Relaxed crystal structures

CeRh2P2 (P4/nmm), relaxed in r2SCAN:
{"group": "P4/nmm", "origin": 2, "cell": {"a": 4.172, "c": 9.455}, "sites": [["Ce", "2c", 0.25, 0.25, 0.2578], ["Rh", "2a", 0.75, 0.25, 0], ["Rh", "2c", 0.25, 0.25, 0.611], ["P", "2b", 0.75, 0.25, 0.5], ["P", "2c", 0.25, 0.25, 0.8621]]}

HfCo2P2 (Pnma), relaxed in r2SCAN:
{"group": "Pnma", "cell": {"a": 6.883, "b": 3.81, "c": 9.68}, "sites": [["Hf", "4c", 0.2255, 0.25, 0.3349], ["Co", "4c", 0.1358, 0.25, 0.641], ["Co", "4c", 0.1044, 0.25, 0.0515], ["P", "4c", 0.4728, 0.25, 0.6632], ["P", "4c", 0.4054, 0.25, 0.031]]}

HfFe2P2 (Pnma), relaxed in r2SCAN:
{"group": "Pnma", "cell": {"a": 6.868, "b": 3.769, "c": 9.604}, "sites": [["Hf", "4c", 0.2296, 0.25, 0.3341], ["Fe", "4c", 0.1358, 0.25, 0.635], ["Fe", "4c", 0.1069, 0.25, 0.0532], ["P", "4c", 0.4768, 0.25, 0.6626], ["P", "4c", 0.403, 0.25, 0.0265]]}

NbFe2P2 (Pnma), relaxed in r2SCAN:
{"group": "Pnma", "cell": {"a": 6.786, "b": 3.777, "c": 9.524}, "sites": [["Nb", "4c", 0.2236, 0.25, 0.3396], ["Fe", "4c", 0.1348, 0.25, 0.6418], ["Fe", "4c", 0.1043, 0.25, 0.0541], ["P", "4c", 0.4731, 0.25, 0.6617], ["P", "4c", 0.4068, 0.25, 0.0311]]}

TiFe2P2 (Pnma), relaxed in r2SCAN:
{"group": "Pnma", "cell": {"a": 6.751, "b": 3.722, "c": 9.445}, "sites": [["Ti", "4c", 0.2258, 0.25, 0.3378], ["Fe", "4c", 0.1394, 0.25, 0.6363], ["Fe", "4c", 0.1045, 0.25, 0.0562], ["P", "4c", 0.4811, 0.25, 0.6639], ["P", "4c", 0.404, 0.25, 0.0257]]}

ZrFe2P2 (Pnma), no spin, relaxed in r2SCAN:
{"group": "Pnma", "cell": {"a": 6.905, "b": 3.784, "c": 9.653}, "sites": [["Zr", "4c", 0.2301, 0.25, 0.3336], ["Fe", "4c", 0.1344, 0.25, 0.634], ["Fe", "4c", 0.1078, 0.25, 0.052], ["P", "4c", 0.4744, 0.25, 0.6615], ["P", "4c", 0.4031, 0.25, 0.0266]]}

Mo2CoP2 (Pnma), relaxed in r2SCAN:
{"group": "Pnma", "cell": {"a": 8.748, "b": 3.244, "c": 9.406}, "sites": [["Mo", "4c", 0.0613, 0.25, 0.1366], ["Mo", "4c", 0.3688, 0.25, 0.0615], ["Co", "4c", 0.2167, 0.25, 0.7935], ["P", "4c", 0.3103, 0.25, 0.46], ["P", "4c", 0.4657, 0.25, 0.8225]]}

ZrFe2P2 (Pnma), relaxed in r2SCAN:
{"group": "Pnma", "cell": {"a": 6.905, "b": 3.784, "c": 9.653}, "sites": [["Zr", "4c", 0.2301, 0.25, 0.3336], ["Fe", "4c", 0.1344, 0.25, 0.634], ["Fe", "4c", 0.1078, 0.25, 0.052], ["P", "4c", 0.4744, 0.25, 0.6615], ["P", "4c", 0.4031, 0.25, 0.0266]]}
